Relaxed structures: Pnma CaTiO3(010) on Fm-3m MgS(100)

1 cell of CaTiO3(010) on 2 of MgS(100), with [100] along [001]; the film is strained by −3.4% and −4.9% in the plane and +3.5% along its normal. The learned potential PET-MAD placed the film on the substrate, for up to three pairs of terminations. DFT then relaxed up to 6 Å on each side of the interface, with the rest of the substrate held and the rest of the film rigid, and the same atoms of each slab alone.

The interface (10 Ca, 14 Mg, 30 O, 14 S and 10 Ti atoms), relaxed in r2SCAN+rVV10:
78
Lattice="3.6629 3.6629 0 -3.6629 3.6629 0 0 0 50.4" pbc="T T F"
S -1.833 5.491 7.207
S 1.83 5.491 7.207
Mg -0.003 3.662 7.391
Mg 3.66 3.662 7.391
Mg 1.831 1.831 9.818
Mg 1.831 5.494 9.818
S -0.001 3.66 9.898
S -0.001 7.323 9.898
Mg 0 0 12.462
S -1.831 1.832 12.462
S 1.831 1.831 12.462
Mg 0 3.663 12.462
S 0 0 15.052
Mg -1.831 1.831 15.052
Mg 1.831 1.831 15.052
S 0 3.663 15.052
Mg 0 0 17.642
S -1.831 1.831 17.642
S 1.831 1.831 17.642
Mg 0 3.663 17.642
Mg -1.825 1.829 20.196
Mg 1.83 1.838 20.196
S -3.656 3.661 20.257
S -0.003 3.669 20.257
S -1.814 1.816 22.749
S 1.814 1.852 22.749
Mg -3.635 3.652 22.967
Mg -0.014 3.693 22.967
O -0.108 3.744 25.16
O 0.079 7.221 25.16
Ca -1.784 1.947 25.374
Ca -1.72 5.548 25.375
O 0.455 1.843 27.052
O 1.841 4.12 27.051
Ti -0.003 0.026 27.154
Ti 0.021 3.664 27.154
O -1.821 3.252 27.355
O -0.412 5.507 27.355
O -0.147 0.255 29.154
O 0.251 3.519 29.155
Ca -1.919 5.383 29.16
Ca 1.716 5.409 29.16
O -1.817 3.279 30.856
O -0.387 5.513 30.856
Ti 0.014 0.017 31.119
Ti 0.016 3.68 31.119
O 0.412 1.849 31.388
O 1.844 4.082 31.385
Ca -1.667 1.959 33.091
Ca 1.952 2 33.091
O -0.27 3.868 33.093
O 0.195 7.062 33.093
O 0.414 1.849 34.798
O 1.845 4.083 34.799
Ti 0.015 0.016 35.063
Ti 0.015 3.68 35.061
O -1.816 3.282 35.33
O -0.383 5.513 35.332
O -0.166 0.298 37.035
O 0.299 3.493 37.035
Ca -1.923 5.356 37.034
Ca 1.697 5.401 37.033
O -1.812 3.287 38.708
O -0.375 5.513 38.708
Ti -3.653 3.67 38.971
Ti 0.011 3.669 38.968
O 0.421 1.847 39.274
O 1.849 4.083 39.272
O -0.303 3.899 40.942
O 0.238 7.019 40.941
Ca -1.625 1.902 41.042
Ca 1.905 2.034 41.043
O 0.261 1.818 42.647
O 1.825 3.916 42.64
Ti -3.543 3.641 42.796
Ti -0.018 3.78 42.796
O -1.819 3.271 43.198
O -0.382 5.501 43.21

The strained slab of Pnma CaTiO3(010) alone (10 Ca, 30 O and 10 Ti atoms), relaxed in r2SCAN+rVV10:
50
Lattice="3.6629 3.6629 0 -3.6629 3.6629 0 0 0 32" pbc="T T F"
O -0.162 3.77 6.987
O 0.103 7.168 6.988
Ca -1.773 1.988 7.135
Ca -1.68 5.556 7.134
O 0.491 1.847 8.8
O 1.843 4.159 8.801
Ti 0.005 0.029 8.937
Ti 0.025 3.672 8.937
O -1.82 3.219 9.144
O -0.448 5.511 9.144
O -0.147 0.265 10.941
O 0.26 3.52 10.941
Ca -1.921 5.384 10.953
Ca 1.718 5.409 10.954
O -1.814 3.283 12.645
O -0.385 5.517 12.644
Ti 0.017 0.021 12.907
Ti 0.018 3.684 12.907
O 0.415 1.853 13.176
O 1.847 4.086 13.174
Ca -1.664 1.963 14.879
Ca 1.954 2.004 14.879
O -0.267 3.872 14.881
O 0.198 7.067 14.881
O 0.416 1.854 16.586
O 1.848 4.088 16.587
Ti 0.018 3.684 16.849
Ti 0.017 0.021 16.851
O -1.813 3.286 17.118
O -0.381 5.518 17.12
O -0.163 0.303 18.823
O 0.302 3.497 18.823
Ca -1.92 5.361 18.822
Ca 1.7 5.406 18.821
O -1.809 3.291 20.496
O -0.372 5.517 20.496
Ti -3.651 3.674 20.759
Ti 0.014 3.673 20.757
O 0.423 1.851 21.062
O 1.851 4.087 21.06
O -0.301 3.903 22.73
O 0.241 7.023 22.73
Ca -1.623 1.906 22.831
Ca 1.907 2.038 22.831
O 0.263 1.822 24.435
O 1.827 3.92 24.428
Ti -3.541 3.645 24.584
Ti -0.015 3.784 24.584
O -1.816 3.276 24.987
O -0.38 5.505 24.998

The interface (10 Ca, 14 Mg, 30 O, 14 S and 10 Ti atoms), relaxed in r2SCAN+rVV10:
78
Lattice="3.6629 3.6629 0 -3.6629 3.6629 0 0 0 50.4" pbc="T T F"
S -1.833 5.491 7.367
S 1.83 5.491 7.367
Mg -0.003 3.662 7.55
Mg 3.66 3.662 7.55
Mg 1.831 1.831 9.978
Mg 1.831 5.494 9.978
S -0.001 3.66 10.058
S -0.001 7.323 10.058
Mg 0 0 12.622
S -1.831 1.832 12.622
S 1.831 1.831 12.622
Mg 0 3.663 12.622
S 0 0 15.212
Mg -1.831 1.831 15.212
Mg 1.831 1.831 15.212
S 0 3.663 15.212
Mg 0 0 17.802
S -1.831 1.831 17.802
S 1.831 1.831 17.802
Mg 0 3.663 17.802
S 0.016 3.639 20.418
S 3.639 3.679 20.418
Mg -1.819 5.47 20.352
Mg 1.807 5.506 20.352
S -1.919 1.942 22.926
S -1.72 5.407 22.926
Mg -0.073 0.112 23.16
Mg 0.112 3.589 23.16
O -0.194 1.003 25.091
O 1.005 3.468 25.091
Ti 1.635 1.735 25.421
Ti 1.735 5.298 25.421
O -1.71 3.437 25.683
O -0.225 5.617 25.683
O 1.319 1.865 27.334
Ca -0.102 3.683 27.298
O 1.865 4.981 27.334
Ca 0.02 7.224 27.299
O -1.631 3.47 29.012
O -0.192 5.695 29.012
Ti 1.636 1.65 29.297
Ti 1.65 5.3 29.297
O -0.189 1.233 29.572
O 1.233 3.473 29.574
Ca -0.301 3.318 31.256
Ca 3.319 3.363 31.255
O -1.741 5.117 31.257
O 1.456 5.586 31.257
O -0.195 1.24 32.963
O 1.235 3.474 32.963
Ti 1.638 1.641 33.226
Ti 1.636 5.304 33.226
O -1.629 3.473 33.495
O -0.197 5.706 33.492
O 1.352 1.829 35.2
Ca -0.089 3.624 35.197
O 1.817 5.024 35.199
Ca -0.045 7.246 35.198
O -1.627 3.474 36.904
O -0.196 5.708 36.906
Ti 1.637 1.641 37.168
Ti 1.637 5.304 37.169
O -0.193 1.244 37.436
O 1.239 3.475 37.439
Ca -0.304 3.342 39.12
Ca 3.343 3.363 39.119
O -1.776 5.141 39.124
O 1.474 5.555 39.123
O -0.203 1.181 40.917
O 1.174 3.466 40.918
Ti -2.019 5.292 41.134
Ti 1.626 5.308 41.134
O -1.567 3.465 41.279
O -0.203 5.766 41.278
Ca -0.054 3.511 42.937
Ca 3.514 3.612 42.937
O 1.443 1.729 43.077
O 1.724 5.112 43.076

The strained slab of Pnma CaTiO3(010) alone (10 Ca, 30 O and 10 Ti atoms), relaxed in r2SCAN+rVV10:
50
Lattice="3.6629 3.6629 0 -3.6629 3.6629 0 0 0 32" pbc="T T F"
O -0.204 1.223 7
O 1.227 3.457 6.993
Ti 1.598 1.739 7.404
Ti 1.739 5.26 7.405
O -1.792 3.437 7.57
O -0.224 5.531 7.574
Ca -0.144 3.658 9.157
Ca -0.004 7.183 9.157
O 1.315 1.863 9.262
O 1.861 4.977 9.262
O -1.624 3.467 10.931
O -0.197 5.703 10.933
Ti 1.625 1.628 11.23
Ti 1.627 5.288 11.231
O -0.194 1.241 11.506
O 1.24 3.469 11.508
Ca -0.308 3.311 13.177
Ca 3.312 3.356 13.176
O -1.749 5.11 13.178
O 1.449 5.579 13.179
O -0.202 1.234 14.885
O 1.227 3.467 14.884
Ti 1.63 1.634 15.147
Ti 1.629 5.297 15.147
O -1.636 3.466 15.416
O -0.204 5.699 15.414
O 1.345 1.823 17.121
Ca -0.097 3.617 17.119
O 1.809 5.017 17.121
Ca -0.052 7.239 17.119
O -1.635 3.467 18.826
O -0.203 5.701 18.827
Ti 1.63 1.634 19.089
Ti 1.629 5.297 19.091
O -0.201 1.237 19.358
O 1.231 3.468 19.36
Ca -0.311 3.335 21.042
Ca 3.336 3.356 21.041
O -1.784 5.134 21.046
O 1.467 5.548 21.045
O -0.21 1.174 22.839
O 1.167 3.459 22.84
Ti -2.027 5.285 23.055
Ti 1.619 5.301 23.056
O -1.575 3.458 23.2
O -0.211 5.759 23.199
Ca -0.062 3.504 24.858
Ca 3.506 3.605 24.858
O 1.436 1.722 24.998
O 1.716 5.105 24.998
